Relaxed point defects in GaTaO4 (P2/c)

Each is one defect in a periodic cell, named by the atoms that it adds and removes. Nearby atoms may have rearranged, and its site needn't be the most stable one. Unless it was free, the lattice is the bulk crystal's, which may come from another functional.

One interstitial Sc atom (Ga16O64ScTa16, charge +3), loosely relaxed in r2SCAN:
97
Lattice="9.1891 -5.5747 -0.0015 -9.1891 -5.5747 0.0015 0.09 -5.5747 -9.9316" pbc="T T T"
O -5.736 -8.991 -9.576
O -1.149 -14.573 -9.52
O -5.567 -11.778 -9.532
O -0.985 -11.766 -9.51
O 3.624 -11.776 -9.53
O -1.162 -8.994 -9.51
O 3.453 -8.995 -9.521
O -0.953 -6.195 -9.538
Ga 0.08 -15.815 -8.69
Ta -2.221 -12.949 -8.688
Ta 2.38 -12.949 -8.692
Ga -4.523 -10.248 -8.693
Ga 0.08 -10.236 -8.69
Ga 4.683 -10.248 -8.687
Ta -2.217 -7.353 -8.709
Ta 2.376 -7.352 -8.673
O 1.308 -14.573 -7.86
O 1.146 -11.764 -7.868
O -3.293 -8.996 -7.857
O 1.322 -8.993 -7.87
O -3.465 -11.776 -7.848
O 5.728 -11.779 -7.848
O 5.894 -8.991 -7.804
O 1.114 -6.193 -7.841
O 3.618 -10.576 -7.067
O -5.611 -10.543 -7.07
O -0.979 -10.518 -7.068
O -5.786 -7.788 -7.067
O -1.213 -7.74 -7.061
O -1.196 -13.317 -7.031
O 3.411 -7.75 -7.013
O -0.994 -4.927 -7.034
Ga 0.105 -12.065 -6.286
Ta 2.357 -9.426 -6.287
Ga -4.53 -6.56 -6.255
Ga 4.65 -6.425 -6.273
Ta -6.872 -9.402 -6.21
Ta -2.254 -9.387 -6.232
Ta 6.935 -9.358 -6.213
Ga -0.021 -6.459 -6.249
O 1.269 -13.353 -5.379
O -3.533 -10.53 -5.354
O 1.142 -10.542 -5.379
O -3.292 -7.755 -5.359
O 1.178 -7.778 -5.433
O 5.698 -10.522 -5.339
O 5.939 -7.681 -5.277
O 1.128 -5.046 -5.289
O -0.932 -11.691 -4.675
O -5.828 -9.056 -4.581
O 3.328 -9.101 -4.567
O -1.198 -9.005 -4.579
O -5.61 -6.331 -4.629
O -1.022 -6.199 -4.551
O 3.528 -6.339 -4.541
O -1.158 -3.356 -4.541
Ga 0.078 -10.23 -3.756
Ta 1.942 -7.3 -3.791
Ga -4.559 -10.215 -3.723
Sc 4.63 -7.897 -3.724
Ta -6.891 -7.432 -3.718
Ta -2.231 -7.429 -3.73
Ta 7.315 -7.3 -3.66
Ga -4.563 -5.036 -3.729
Ga -0.009 -4.656 -3.693
O 1.093 -11.774 -2.898
O -3.292 -9.053 -2.866
O 5.936 -9.096 -2.883
O 1.228 -8.931 -2.907
O 5.73 -6.336 -2.909
O 1.268 -3.431 -2.869
O -3.51 -6.325 -2.819
O 1.002 -6.116 -2.773
O -1.059 -10.62 -2.16
O 3.318 -7.679 -2.173
O -5.828 -7.753 -2.09
O -1.2 -7.777 -2.07
O -1.072 -4.968 -2.07
O 3.601 -4.955 -2.096
O -5.628 -4.946 -2.112
O -1.108 -2.203 -2.017
Ta -2.247 -9.401 -1.237
Ta 2.324 -9.358 -1.238
Ga -4.59 -6.558 -1.194
Ga -0.036 -6.49 -1.163
Ga 4.608 -6.422 -1.176
Ta -2.288 -3.852 -1.161
Ta 2.325 -3.811 -1.214
Ga 0.09 -0.883 -1.2
O 1.064 -10.501 -0.416
O -3.333 -7.787 -0.381
O 1.265 -7.741 -0.418
O 5.846 -7.75 -0.439
O -3.549 -5.001 -0.382
O 5.679 -4.965 -0.379
O 1.048 -4.943 -0.381
O 1.283 -2.164 -0.389

One interstitial Sc atom (Ga16O64ScTa16, charge +1), loosely relaxed in r2SCAN:
97
Lattice="9.1891 -5.5747 -0.0015 -9.1891 -5.5747 0.0015 0.09 -5.5747 -9.9316" pbc="T T T"
O -1.147 -14.552 -9.53
O -5.562 -11.769 -9.533
O -0.963 -11.762 -9.538
O 3.615 -11.748 -9.513
O -5.745 -8.975 -9.541
O -1.161 -8.988 -9.488
O 3.455 -8.975 -9.534
O -0.956 -6.181 -9.528
Ga 0.079 -15.799 -8.691
Ta -2.209 -12.924 -8.703
Ta 2.368 -12.924 -8.682
Ga -4.509 -10.223 -8.711
Ga 0.08 -10.231 -8.693
Ga 4.671 -10.225 -8.675
Ta -2.215 -7.345 -8.706
Ta 2.376 -7.343 -8.68
O 1.307 -14.551 -7.855
O 5.723 -11.77 -7.851
O -3.454 -11.747 -7.871
O 1.322 -8.988 -7.895
O 1.117 -6.179 -7.854
O 1.125 -11.76 -7.846
O -3.294 -8.975 -7.848
O 5.905 -8.976 -7.844
O -1.184 -13.297 -7.053
O -5.602 -10.505 -7.092
O -0.994 -10.506 -7.072
O 3.607 -10.535 -7.068
O -5.784 -7.745 -7.057
O -1.208 -7.721 -7.057
O -1.003 -4.913 -7.055
O 3.413 -7.726 -7.032
Ta 2.332 -9.38 -6.256
Ga 4.652 -6.396 -6.297
Ga 0.063 -12.038 -6.238
Ta -6.855 -9.368 -6.21
Ta -2.249 -9.363 -6.224
Ta 6.928 -9.328 -6.223
Ga -4.534 -6.504 -6.244
Ga -0.008 -6.435 -6.25
O 1.179 -7.747 -5.473
O 1.274 -13.317 -5.376
O -3.526 -10.499 -5.364
O 1.102 -10.521 -5.381
O 5.695 -10.508 -5.365
O -3.295 -7.725 -5.362
O 5.899 -7.681 -5.396
O 1.104 -4.974 -5.351
O -1 -11.709 -4.636
O 3.334 -9.109 -4.58
O -5.818 -9.01 -4.577
O -1.202 -8.988 -4.572
O -5.607 -6.285 -4.608
O -1.019 -6.189 -4.563
O 3.534 -6.225 -4.603
O -1.163 -3.402 -4.557
Ta 2.068 -7.399 -3.809
Ga 0.032 -10.261 -3.745
Ga -4.56 -10.202 -3.726
Sc 4.632 -7.754 -3.73
Ta -6.889 -7.397 -3.719
Ta -2.23 -7.398 -3.734
Ga -4.559 -4.94 -3.725
Ga 0.039 -4.684 -3.708
Ta 7.193 -7.398 -3.642
O 1.09 -11.764 -2.889
O 5.923 -9.109 -2.872
O -3.301 -9.011 -2.874
O 1.232 -8.979 -2.893
O 5.726 -6.227 -2.851
O 1.275 -3.414 -2.879
O -3.509 -6.283 -2.842
O 1.071 -6.136 -2.818
O -1.036 -10.551 -2.104
O -5.823 -7.726 -2.09
O -1.204 -7.743 -2.078
O 3.36 -7.685 -2.064
O -5.626 -4.936 -2.089
O -1.028 -4.945 -2.072
O 3.596 -4.925 -2.089
O -1.107 -2.172 -1.977
Ta -2.263 -9.369 -1.241
Ta 2.331 -9.332 -1.231
Ga -4.584 -6.504 -1.207
Ga 0.007 -6.464 -1.216
Ga 4.606 -6.399 -1.158
Ta -2.262 -3.805 -1.199
Ta 2.32 -3.788 -1.226
Ga 0.079 -0.861 -1.202
O 1.071 -10.488 -0.398
O -3.334 -7.746 -0.396
O 1.255 -7.722 -0.402
O 5.845 -7.726 -0.423
O -3.537 -4.96 -0.386
O 1.064 -4.932 -0.382
O 5.671 -4.931 -0.364
O 1.279 -2.146 -0.395

One interstitial Sc atom (Ga16O64ScTa16, charge -1), loosely relaxed in r2SCAN:
97
Lattice="9.1891 -5.5747 -0.0015 -9.1891 -5.5747 0.0015 0.09 -5.5747 -9.9316" pbc="T T T"
O -1.155 -14.556 -9.545
O -5.551 -11.784 -9.539
O -0.976 -11.772 -9.542
O 3.628 -11.722 -9.473
O -5.756 -8.966 -9.52
O -1.13 -9.007 -9.466
O 3.463 -8.975 -9.542
O -0.947 -6.192 -9.522
Ga 0.132 -15.807 -8.748
Ta 2.413 -12.991 -8.735
Ta -2.228 -12.933 -8.708
Ga 0.123 -10.263 -8.683
Ga -4.556 -10.215 -8.735
Ta 2.384 -7.356 -8.685
Ta -2.19 -7.338 -8.685
Ga 4.646 -10.21 -8.628
O -3.458 -11.757 -7.861
O 1.131 -11.813 -7.886
O -3.301 -8.98 -7.871
O 1.338 -8.997 -7.899
O 1.131 -6.191 -7.863
O 1.299 -14.566 -7.844
O 5.73 -11.773 -7.846
O 5.918 -8.984 -7.839
O -1.177 -13.318 -7.066
O -5.597 -10.518 -7.095
O -0.99 -10.524 -7.088
O -5.786 -7.753 -7.051
O 3.427 -7.736 -7.056
O -0.983 -4.938 -7.071
O 3.603 -10.507 -7.031
O -1.195 -7.74 -7.043
Ga 0.093 -12.075 -6.282
Ta -2.268 -9.392 -6.265
Ga -4.563 -6.486 -6.261
Ga 4.636 -6.431 -6.276
Ta -6.853 -9.389 -6.219
Ta 6.965 -9.351 -6.219
Ta 2.291 -9.328 -6.186
Ga 0.05 -6.465 -6.237
O 1.193 -7.778 -5.47
O 1.283 -13.339 -5.385
O 1.097 -10.576 -5.416
O -3.523 -10.516 -5.38
O 5.723 -10.533 -5.369
O -3.319 -7.736 -5.389
O 5.916 -7.73 -5.379
O 1.104 -4.975 -5.363
O -1.018 -11.758 -4.697
O 3.38 -9.132 -4.555
O -5.811 -9.033 -4.579
O -1.254 -9.019 -4.603
O -5.603 -6.298 -4.606
O 3.572 -6.275 -4.618
O -1.018 -6.222 -4.567
O -1.13 -3.444 -4.56
Ga -0.06 -10.349 -3.805
Ta -2.25 -7.428 -3.769
Ga -4.578 -10.266 -3.742
Sc 4.647 -7.752 -3.673
Ta -6.885 -7.42 -3.727
Ga -4.538 -4.951 -3.747
Ga 0.067 -4.745 -3.704
Ta 2.089 -7.555 -3.635
Ta 7.199 -7.431 -3.638
O 1.03 -9.122 -2.97
O 1.056 -11.828 -2.928
O 5.971 -9.117 -2.871
O -3.325 -9.025 -2.888
O -3.503 -6.294 -2.859
O 1.288 -3.448 -2.889
O 1.046 -6.188 -2.806
O 5.765 -6.213 -2.844
O -1.106 -10.602 -2.116
O -1.234 -7.754 -2.088
O -5.825 -7.719 -2.093
O -1.022 -4.951 -2.063
O -5.598 -4.923 -2.129
O 3.607 -4.907 -2.082
O -1.089 -2.184 -1.964
O 3.5 -7.59 -1.947
Ta 2.334 -9.216 -1.419
Ta -2.261 -9.37 -1.261
Ga -4.597 -6.469 -1.222
Ga -0.012 -6.468 -1.219
Ta -2.234 -3.795 -1.174
Ta 2.326 -3.79 -1.227
Ga 0.113 -0.826 -1.204
Ga 4.665 -6.353 -1.106
O 1.058 -10.482 -0.442
O -3.349 -7.73 -0.402
O 1.241 -7.71 -0.433
O 5.893 -7.72 -0.402
O -3.533 -4.944 -0.387
O 1.071 -4.936 -0.39
O 1.283 -2.16 -0.404
O 5.673 -4.905 -0.328

One interstitial Sc atom (Ga16O64ScTa16, atomic moments summing to 0.8 μB), loosely relaxed in r2SCAN:
97
Lattice="9.1891 -5.5747 -0.0015 -9.1891 -5.5747 0.0015 0.09 -5.5747 -9.9316" pbc="T T T"
O -1.146 -14.562 -9.54
O -5.553 -11.788 -9.538
O -0.967 -11.773 -9.541
O 3.622 -11.749 -9.496
O -5.757 -8.988 -9.533
O -1.144 -9.001 -9.481
O 3.46 -8.987 -9.541
O -0.947 -6.192 -9.529
Ga 0.102 -15.81 -8.716
Ta 2.385 -12.963 -8.704
Ta -2.212 -12.938 -8.709
Ga 0.1 -10.251 -8.691
Ga -4.529 -10.228 -8.724
Ga 4.663 -10.227 -8.656
Ta 2.38 -7.359 -8.685
Ta -2.202 -7.349 -8.698
O 1.302 -14.564 -7.85
O -3.451 -11.757 -7.873
O 1.128 -11.791 -7.866
O 5.726 -11.778 -7.85
O -3.296 -8.985 -7.863
O 1.33 -8.999 -7.898
O 1.125 -6.191 -7.867
O 5.913 -8.985 -7.844
O -1.177 -13.311 -7.061
O -5.599 -10.517 -7.098
O -0.989 -10.521 -7.081
O -5.782 -7.753 -7.057
O -1.202 -7.734 -7.053
O -0.993 -4.932 -7.067
O 3.607 -10.526 -7.05
O 3.424 -7.737 -7.047
Ga 0.079 -12.06 -6.256
Ga -4.544 -6.5 -6.251
Ga 4.648 -6.417 -6.294
Ta -6.853 -9.384 -6.217
Ta -2.254 -9.38 -6.246
Ta 2.315 -9.358 -6.22
Ta 6.951 -9.344 -6.224
Ga 0.021 -6.456 -6.248
O 1.191 -7.755 -5.48
O 1.281 -13.332 -5.381
O 1.1 -10.55 -5.395
O -3.522 -10.51 -5.376
O 5.712 -10.524 -5.369
O -3.305 -7.736 -5.375
O 5.911 -7.708 -5.395
O 1.103 -4.976 -5.362
O -1.007 -11.742 -4.665
O 3.365 -9.123 -4.559
O -5.813 -9.028 -4.581
O -1.224 -9.008 -4.589
O -5.602 -6.297 -4.606
O 3.552 -6.261 -4.626
O -1.02 -6.209 -4.568
O -1.145 -3.43 -4.56
Ga -0.012 -10.309 -3.772
Ta -2.235 -7.42 -3.752
Ga -4.567 -10.239 -3.741
Sc 4.656 -7.751 -3.706
Ta 2.083 -7.486 -3.734
Ta -6.884 -7.416 -3.725
Ga -4.544 -4.947 -3.737
Ga 0.055 -4.723 -3.708
Ta 7.193 -7.421 -3.643
O 1.077 -11.802 -2.907
O 1.127 -9.059 -2.925
O 5.949 -9.121 -2.871
O -3.311 -9.026 -2.881
O -3.504 -6.296 -2.85
O 5.751 -6.218 -2.85
O 1.281 -3.437 -2.887
O 1.059 -6.174 -2.817
O -1.066 -10.585 -2.107
O -1.218 -7.757 -2.084
O -5.821 -7.732 -2.094
O -1.023 -4.956 -2.069
O -5.612 -4.939 -2.106
O 3.602 -4.93 -2.092
O 3.426 -7.659 -2.015
O -1.098 -2.184 -1.974
Ta -2.26 -9.376 -1.251
Ta 2.328 -9.289 -1.317
Ga -4.587 -6.5 -1.217
Ga -0.001 -6.475 -1.222
Ta -2.247 -3.808 -1.188
Ta 2.324 -3.799 -1.231
Ga 0.096 -0.855 -1.203
Ga 4.634 -6.387 -1.138
O 1.077 -10.49 -0.415
O -3.339 -7.747 -0.399
O 1.251 -7.722 -0.419
O 5.867 -7.731 -0.416
O -3.534 -4.963 -0.39
O 1.068 -4.942 -0.389
O 1.283 -2.16 -0.405
O 5.675 -4.927 -0.348

One interstitial Sc atom (Ga16O64ScTa16, charge +2, atomic moments summing to 0.9 μB), loosely relaxed in r2SCAN:
97
Lattice="9.1891 -5.5747 -0.0015 -9.1891 -5.5747 0.0015 0.09 -5.5747 -9.9316" pbc="T T T"
O -5.74 -8.994 -9.555
O -1.147 -14.573 -9.524
O -5.565 -11.784 -9.532
O -0.972 -11.775 -9.525
O 3.62 -11.773 -9.518
O -1.163 -9.003 -9.499
O 3.454 -8.996 -9.527
O -0.955 -6.198 -9.531
Ga 0.079 -15.818 -8.69
Ta -2.213 -12.947 -8.696
Ta 2.372 -12.946 -8.685
Ga -4.517 -10.246 -8.699
Ga 0.08 -10.244 -8.691
Ga 4.678 -10.247 -8.681
Ta -2.215 -7.359 -8.706
Ta 2.374 -7.358 -8.675
O 1.307 -14.572 -7.857
O -3.46 -11.772 -7.862
O 1.134 -11.773 -7.854
O -3.294 -8.996 -7.851
O 1.323 -9.003 -7.88
O 5.726 -11.785 -7.847
O 5.9 -8.995 -7.825
O 1.115 -6.197 -7.848
O 3.612 -10.567 -7.067
O -5.607 -10.535 -7.08
O -0.987 -10.524 -7.069
O -5.786 -7.776 -7.06
O -1.21 -7.741 -7.058
O -1.19 -13.318 -7.042
O 3.409 -7.751 -7.022
O -1 -4.931 -7.043
Ga 0.082 -12.063 -6.258
Ta 2.347 -9.419 -6.271
Ga 4.652 -6.423 -6.287
Ta -6.865 -9.396 -6.209
Ta -2.251 -9.385 -6.228
Ta 6.93 -9.354 -6.218
Ga -4.533 -6.543 -6.247
Ga -0.014 -6.459 -6.247
O 1.18 -7.775 -5.452
O 1.271 -13.346 -5.376
O -3.53 -10.524 -5.359
O 1.12 -10.543 -5.379
O -3.294 -7.751 -5.359
O 5.694 -10.524 -5.349
O 5.915 -7.691 -5.349
O 1.114 -5.019 -5.322
O -0.972 -11.712 -4.653
O 3.332 -9.114 -4.574
O -5.823 -9.043 -4.578
O -1.2 -9.008 -4.574
O -5.61 -6.316 -4.617
O 3.53 -6.287 -4.574
O -1.022 -6.204 -4.556
O -1.164 -3.394 -4.549
Ta 2.005 -7.365 -3.799
Ga 0.053 -10.258 -3.748
Ga -4.56 -10.22 -3.724
Sc 4.633 -7.817 -3.728
Ta -6.891 -7.426 -3.717
Ta -2.23 -7.425 -3.732
Ga -4.561 -4.996 -3.724
Ga 0.016 -4.682 -3.701
Ta 7.254 -7.363 -3.649
O 1.091 -11.78 -2.892
O 5.927 -9.114 -2.873
O -3.297 -9.042 -2.869
O 1.233 -8.97 -2.898
O 5.728 -6.285 -2.876
O 1.271 -3.435 -2.873
O -3.509 -6.315 -2.83
O 1.041 -6.14 -2.797
O -1.047 -10.595 -2.128
O -5.827 -7.751 -2.089
O -1.202 -7.771 -2.074
O 3.345 -7.694 -2.106
O -5.626 -4.952 -2.1
O -1.05 -4.969 -2.07
O 3.597 -4.95 -2.09
O -1.109 -2.201 -1.994
Ta -2.255 -9.396 -1.238
Ta 2.329 -9.355 -1.231
Ga -4.587 -6.543 -1.2
Ga -0.014 -6.488 -1.191
Ga 4.606 -6.424 -1.165
Ta -2.277 -3.844 -1.178
Ta 2.322 -3.81 -1.219
Ga 0.083 -0.884 -1.201
O 1.068 -10.506 -0.407
O -3.334 -7.776 -0.388
O 5.848 -7.751 -0.429
O 1.26 -7.743 -0.409
O -3.543 -4.992 -0.382
O 5.675 -4.96 -0.37
O 1.056 -4.949 -0.381
O 1.28 -2.167 -0.391
